Relaxed surfaces of FeGaLi2O4 (Pc)

Miller indices refer to the conventional cell with roughly a = 5.0 Å, b = 6.4 Å, c = 5.5 Å, beta = 90.1°. A slab's termination, or an adsorbate's site, needn't be the most stable one. Unless it was free, the lattice is the bulk crystal's, which may come from another functional.

A (010) slab (4 Fe, 4 Ga, 8 Li and 16 O atoms), relaxed in r2SCAN:
32
Lattice="5.0321 0 0 0.0136 5.4239 0 0 0 25.4156" pbc="T T F"
O 0.613 3.2 7.092
Li 2.471 3.212 7.243
Fe 5.012 4.813 7.282
O 3.182 5.005 7.273
O 0.67 0.42 8.669
Li 0.025 2.254 8.665
Ga 2.521 0.469 8.754
O 3.079 2.223 8.812
Ga 2.52 3.178 10.304
O 3.082 4.938 10.253
Li 0.028 4.99 10.341
O 0.667 3.124 10.364
O 3.156 2.341 11.825
Li 2.549 0.457 11.915
Fe 0.015 2.271 11.909
O 0.551 0.498 11.992
O 0.558 3.21 13.424
Li 2.556 3.169 13.5
Fe 0.022 4.983 13.507
O 3.163 5.054 13.591
O 0.66 0.413 15.052
Ga 2.513 0.466 15.112
Li 0.022 2.278 15.075
O 3.075 2.227 15.163
O 3.086 4.936 16.604
O 0.677 3.133 16.747
Ga 2.527 3.181 16.662
Li 0.031 4.967 16.751
Fe 5.005 2.102 18.134
O 3.175 2.294 18.143
Li 2.464 0.501 18.173
O 0.606 0.489 18.324

A (010) slab with O added as an adsorbate (4 Fe, 4 Ga, 8 Li and 17 O atoms, net moment 2 μB), relaxed in r2SCAN with the first 20 atoms held:
33
Lattice="5.0321 0 0 0.0136 5.4239 0 0 0 25.4156" pbc="T T F"
O 0.613 3.2 5.842
Li 2.471 3.212 5.993
Fe 5.012 4.813 6.032
O 3.182 5.005 6.023
O 0.67 0.42 7.419
Li 0.025 2.254 7.415
Ga 2.521 0.469 7.504
O 3.079 2.223 7.562
O 3.082 4.938 9.003
O 0.667 3.124 9.114
Ga 2.52 3.178 9.054
Li 0.028 4.99 9.091
O 3.156 2.341 10.575
O 0.551 0.498 10.742
Li 2.549 0.457 10.665
Fe 0.015 2.271 10.659
O 0.558 3.21 12.174
Li 2.556 3.169 12.25
Fe 0.022 4.983 12.257
O 3.163 5.054 12.341
O 0.663 0.419 13.798
Li 0.014 2.267 13.838
Ga 2.509 0.472 13.86
O 3.092 2.225 13.886
Ga 2.536 3.212 15.329
O 0.628 3.194 15.411
O 3.085 4.952 15.361
Li 5.034 5.011 15.518
O 2.554 2.248 16.909
Fe 0.748 2.265 17.032
Li 2.622 0.368 17.066
O 0.539 0.614 17.063
O 4.968 3.247 17.983

A (010) slab (4 Fe, 4 Ga, 8 Li and 16 O atoms), relaxed in r2SCAN with the first 20 atoms held:
32
Lattice="5.0321 0 0 0.0136 5.4239 0 0 0 25.4156" pbc="T T F"
O 0.613 3.2 5.842
Li 2.471 3.212 5.993
Fe 5.012 4.813 6.032
O 3.182 5.005 6.023
O 0.67 0.42 7.419
Li 0.025 2.254 7.415
Ga 2.521 0.469 7.504
O 3.079 2.223 7.562
O 3.082 4.938 9.003
O 0.667 3.124 9.114
Ga 2.52 3.178 9.054
Li 0.028 4.99 9.091
O 3.156 2.341 10.575
O 0.551 0.498 10.742
Li 2.549 0.457 10.665
Fe 0.015 2.271 10.659
O 0.558 3.21 12.174
Li 2.556 3.169 12.25
Fe 0.022 4.983 12.257
O 3.163 5.054 12.341
O 0.663 0.423 13.795
Li 5.036 2.274 13.831
Ga 2.51 0.483 13.851
O 3.08 2.237 13.911
O 3.095 4.962 15.346
O 0.617 3.153 15.421
Ga 2.533 3.222 15.371
Li 0.022 4.998 15.493
Li 2.631 0.413 16.991
Fe 0.723 2.141 16.985
O 2.638 2.345 17.001
O 0.559 0.417 17.123

A (010) slab (4 Fe, 4 Ga, 8 Li and 16 O atoms), relaxed in HSE06+D4 with the first 20 atoms held:
32
Lattice="5.0321 0 0 0.0136 5.4239 0 0 0 25.4156" pbc="T T F"
O 0.613 3.2 5.842
Li 2.471 3.212 5.993
Fe 5.012 4.813 6.032
O 3.182 5.005 6.023
O 0.67 0.42 7.419
Li 0.025 2.254 7.415
Ga 2.521 0.469 7.504
O 3.079 2.223 7.562
O 3.082 4.938 9.003
O 0.667 3.124 9.114
Ga 2.52 3.178 9.054
Li 0.028 4.99 9.091
O 3.156 2.341 10.575
O 0.551 0.498 10.742
Li 2.549 0.457 10.665
Fe 0.015 2.271 10.659
O 0.558 3.21 12.174
Li 2.556 3.169 12.25
Fe 0.022 4.983 12.257
O 3.163 5.054 12.341
O 0.661 0.421 13.787
Ga 2.511 0.476 13.847
Li 0.02 2.283 13.803
O 3.076 2.23 13.894
O 3.085 4.939 15.33
Ga 2.521 3.191 15.383
O 0.674 3.132 15.459
Li 0.031 4.957 15.477
Fe 4.989 2.085 16.821
Li 2.445 0.513 16.872
O 3.166 2.292 16.853
O 0.604 0.487 17.023
